Relaxed point defects in ScTaHf2C4 (P4/mmm)

Each is one defect in a periodic cell, named by the atoms that it adds and removes. Nearby atoms may have rearranged, and its site needn't be the most stable one. Unless it was free, the lattice is the bulk crystal's, which may come from another functional.

O in place of one C atom (C35Hf18OSc9Ta9), relaxed in r2SCAN:
72
Lattice="0 -9.7448 0 -3.2483 -3.2483 9.1758 -9.7448 3.2483 0" pbc="T T T"
C -4.876 -8.116 0
Sc -3.248 -6.497 0
Sc -0.005 -6.491 0.002
O -8.121 -4.872 0
C -4.904 -4.871 0.002
C -1.621 -4.877 0
Sc -3.25 -3.247 0.001
Sc 0 -3.248 0
C -4.88 -1.631 0.001
Sc -6.496 0 0
Sc -0.006 -0.006 0.002
C -8.119 1.653 0.001
Hf -4.871 -8.12 2.265
Hf -1.621 -8.118 2.278
Hf -8.119 -4.869 2.338
Hf -4.878 -4.876 2.274
Hf -1.628 -4.873 2.268
Hf -8.119 -1.628 2.275
Hf -4.874 -1.621 2.268
Hf -1.626 -1.627 2.273
Hf -8.118 1.625 2.277
C -3.251 -9.745 2.383
C -9.731 -6.483 2.373
C -6.506 -6.483 2.37
C -3.248 -6.496 2.377
C -9.733 -3.262 2.366
C -6.513 -3.261 2.371
C -3.244 -3.247 2.382
C -9.743 0.001 2.382
C -6.497 0 2.377
Ta -6.495 -9.744 4.588
Ta -3.252 -9.735 4.575
C -11.364 -8.114 4.588
C -8.118 -8.12 4.589
C -4.872 -8.121 4.588
C -1.627 -8.121 4.587
Ta -9.745 -6.497 4.588
Ta -6.492 -6.506 4.6
Ta -3.25 -6.498 4.588
C -8.126 -4.879 4.588
C -4.866 -4.866 4.591
Ta -3.263 -3.258 4.576
Ta -9.753 -3.237 4.602
Ta -6.481 -3.238 4.6
C -11.363 -1.629 4.584
C -8.127 -1.619 4.591
C -4.878 -1.631 4.584
Ta -9.737 -0.011 4.574
C -3.239 -9.758 6.805
C -6.497 -9.745 6.799
Hf -11.371 -8.124 6.838
C -9.758 -6.51 6.803
C -6.494 -6.496 6.793
C -3.248 -6.496 6.799
C -9.746 -3.249 6.793
C -6.5 -3.249 6.794
C -3.232 -3.235 6.805
C -9.757 0.014 6.81
Hf -4.867 -11.365 6.901
Hf -8.124 -8.124 6.898
Hf -4.873 -8.121 6.911
Hf -11.372 -4.874 6.899
Hf -8.119 -4.87 6.903
Hf -4.871 -4.876 6.908
Hf -11.371 -1.621 6.901
Hf -8.117 -1.623 6.907
C -4.841 -11.37 9.174
Sc -9.74 -9.751 9.174
Sc -9.739 -6.49 9.174
C -11.37 -4.901 9.174
C -4.865 -4.866 9.175
Sc -6.495 -3.25 9.175
